Relaxed surfaces of Ta2NiAl3 (R-3m)

Miller indices refer to the conventional cell with roughly a = 5.1 Å, c = 11.8 Å. A slab's termination, or an adsorbate's site, needn't be the most stable one. Unless it was free, the lattice is the bulk crystal's, which may come from another functional.

A (10-11) slab (12 Al, 4 Ni and 8 Ta atoms), relaxed in r2SCAN with the first 8 atoms held:
24
Lattice="4.8994 0 0 -2.2683 4.3427 0 0 0 29.8222" pbc="T T F"
Al 1.497 2.061 12.073
Ta 3.926 0.59 12.578
Al 1.497 0.577 14.133
Ni 0.363 2.749 14.133
Al 2.812 2.749 14.133
Ta 3.967 0.565 15.689
Al -0.771 3.436 16.193
Ta 1.658 1.964 16.697
Al 3.849 0.636 7.683
Ta 1.465 2.081 7.713
Ta -0.936 3.535 8.55
Al 0.137 1.379 10.015
Ni 2.607 1.389 9.954
Al 1.472 3.583 10.015
Ta -0.935 3.535 11.568
Ni -1.907 4.124 18.236
Al -0.776 1.955 18.262
Al 0.539 4.125 18.262
Ta 1.707 1.934 19.833
Al 4.202 0.423 20.297
Ta -0.611 3.339 20.88
Ni 2.926 1.195 22.103
Al 0.513 1.183 22.424
Al 1.82 3.341 22.424

A (02-21) slab (30 Al, 10 Ni and 20 Ta atoms), relaxed in r2SCAN:
60
Lattice="5.0775 0 0 0 15.9736 0 0 0 25.7065" pbc="T T F"
Ni 0 15.858 7.978
Al 0 13.601 8.289
Al 1.251 1.815 8.378
Al 3.826 1.815 8.378
Al 2.539 5.951 8.402
Ta 0 4.375 8.51
Al 1.291 9.642 8.456
Al 3.786 9.642 8.456
Ta 2.539 12.207 8.558
Ta 2.539 15.106 8.832
Ta 0 7.146 9.027
Ni 2.539 3.628 9.417
Ni 0 11.533 9.493
Ta 0 15.913 10.426
Ta 2.539 7.934 10.481
Al 2.539 1.443 10.607
Al 1.293 5.368 10.704
Al 3.784 5.368 10.704
Al 0 9.422 10.7
Al 1.252 13.349 10.679
Al 3.825 13.349 10.679
Ta 0 2.832 10.94
Ta 2.539 10.794 10.987
Ni 2.539 15.181 11.708
Ni 0 7.187 11.769
Ta 2.539 3.56 12.605
Ta 0 11.549 12.65
Al 1.27 0.997 12.815
Al 3.808 0.997 12.815
Al 0 4.981 12.853
Al 1.27 8.966 12.891
Al 3.808 8.966 12.891
Al 2.539 12.968 12.853
Ta 2.539 6.403 13.101
Ta 0 14.387 13.057
Ni 0 2.775 13.938
Ni 2.539 10.756 13.999
Ta 2.539 15.143 14.72
Ta 0 7.13 14.767
Al 0 0.541 15.007
Al 1.293 4.595 15.002
Al 3.784 4.595 15.002
Al 1.252 12.587 15.028
Al 3.825 12.587 15.028
Al 2.539 8.52 15.099
Ta 2.539 2.029 15.225
Ta 0 10.024 15.28
Ni 0 14.403 16.214
Ni 2.539 6.334 16.289
Ta 0 2.817 16.68
Ta 2.539 10.83 16.874
Ta 2.539 13.73 17.148
Ta 0 5.588 17.196
Al 1.291 0.32 17.25
Al 3.786 0.32 17.25
Al 2.539 4.012 17.304
Al 1.251 8.147 17.328
Al 3.826 8.147 17.328
Al 0 12.335 17.417
Ni 0 10.079 17.728

A (11-20) slab (30 Al, 10 Ni and 20 Ta atoms), relaxed in r2SCAN:
60
Lattice="8.3806 0 0 3.0763 8.2389 0 0 0 27.5938" pbc="T T F"
Al 6.456 0.25 7.493
Al 7.653 3.87 7.493
Al 8.593 6.179 8.461
Al 2.864 2.06 8.589
Ni 4.274 0.055 8.74
Ni 9.835 4.065 8.74
Ta 8.39 1.553 8.903
Ta 5.719 2.567 8.903
Ta 5.809 5.662 8.913
Ta 2.995 6.697 8.913
Al 3.614 4.137 9.852
Al 5.191 8.221 9.852
Al 7.846 4.158 10.012
Al 9.34 8.2 10.012
Ta 9.965 5.689 11.224
Ta 7.22 6.669 11.224
Ni 0.017 0.015 11.27
Ta 4.22 1.563 11.255
Al 7.055 2.06 11.312
Ta 1.509 2.556 11.255
Ni 5.712 4.104 11.27
Al 4.402 6.179 11.274
Al 2.116 0.007 12.504
Al 3.613 4.113 12.504
Al 7.829 4.133 12.535
Al 9.356 8.225 12.535
Ni 4.19 0.005 13.797
Ta 8.422 1.57 13.797
Al 2.864 2.06 13.797
Ta 5.687 2.55 13.797
Ni 1.538 4.114 13.797
Ta 5.743 5.685 13.797
Al 8.593 6.179 13.797
Ta 3.062 6.674 13.797
Al 2.116 0.007 15.09
Al 3.613 4.113 15.09
Al 7.829 4.133 15.059
Al 9.356 8.225 15.059
Ni 0.017 0.015 16.324
Ta 4.22 1.563 16.338
Al 7.055 2.06 16.282
Ta 1.509 2.556 16.338
Ni 5.712 4.104 16.324
Al 4.402 6.179 16.32
Ta 9.965 5.689 16.37
Ta 7.22 6.669 16.37
Al 7.846 4.158 17.582
Al 9.34 8.2 17.582
Al 3.614 4.137 17.742
Al 5.191 8.221 17.742
Ta 8.39 1.553 18.69
Ta 5.719 2.567 18.69
Ta 5.809 5.662 18.681
Ta 2.995 6.697 18.681
Ni 4.274 0.055 18.854
Ni 9.835 4.065 18.854
Al 2.864 2.06 19.005
Al 8.593 6.179 19.133
Al 6.456 0.25 20.101
Al 7.653 3.87 20.101

A (11-23) slab (30 Al, 10 Ni and 20 Ta atoms), relaxed in r2SCAN:
60
Lattice="4.8994 0 0 0.3628 16.7835 0 0 0 25.559" pbc="T T F"
Al 3.604 1.937 7.545
Al 0.266 3.746 8.319
Al 4.177 16.347 8.327
Al 1.562 8.178 8.355
Al 2.706 11.991 8.447
Ta 3.998 6.513 8.489
Ta 1.763 14.82 8.501
Ni 2.754 3.859 8.566
Ni 0.321 11.881 8.689
Ta 1.334 1.027 8.852
Ta 4.036 9.477 8.966
Al 1.54 5.713 9.51
Al 4.195 13.978 9.484
Ta 3.969 1.797 10.4
Ta 1.641 10.212 10.435
Al 1.507 3.358 10.568
Ni 0.326 7.563 10.61
Ni 2.961 15.922 10.569
Al 2.731 7.617 10.672
Al 4.044 11.764 10.719
Al 0.462 15.956 10.66
Ta 3.993 4.962 10.87
Ta 1.695 13.338 10.901
Al 1.517 1.055 11.696
Al 4.122 9.457 11.784
Ta 1.667 5.631 12.477
Ta 4.27 14.016 12.503
Ni 0.386 2.975 12.722
Al 2.823 2.96 12.735
Al 4.128 7.154 12.779
Al 0.533 11.348 12.824
Ni 2.971 11.334 12.837
Al 1.86 15.546 12.779
Ta 3.986 0.292 13.056
Ta 1.69 8.677 13.081
Al 4.134 4.852 13.775
Al 1.84 13.253 13.863
Ta 1.662 0.971 14.658
Ta 4.263 9.347 14.689
Al 4.212 2.544 14.84
Al 0.625 6.692 14.887
Ni 3.031 6.745 14.949
Al 3.257 15.136 14.899
Al 1.849 10.95 14.991
Ni 0.758 15.17 14.99
Ta 1.715 4.096 15.124
Ta 4.287 12.512 15.159
Al 1.816 8.596 16.048
Al 4.061 0.331 16.075
Ta 4.22 4.832 16.593
Ta 2.023 13.281 16.707
Ni 3.035 2.428 16.87
Ni 0.603 10.449 16.992
Al 0.651 2.317 17.112
Ta 4.258 7.795 17.07
Ta 1.957 16.272 17.058
Al 1.794 6.131 17.204
Al 3.091 10.563 17.24
Al 4.442 14.745 17.232
Al 4.652 12.372 18.014
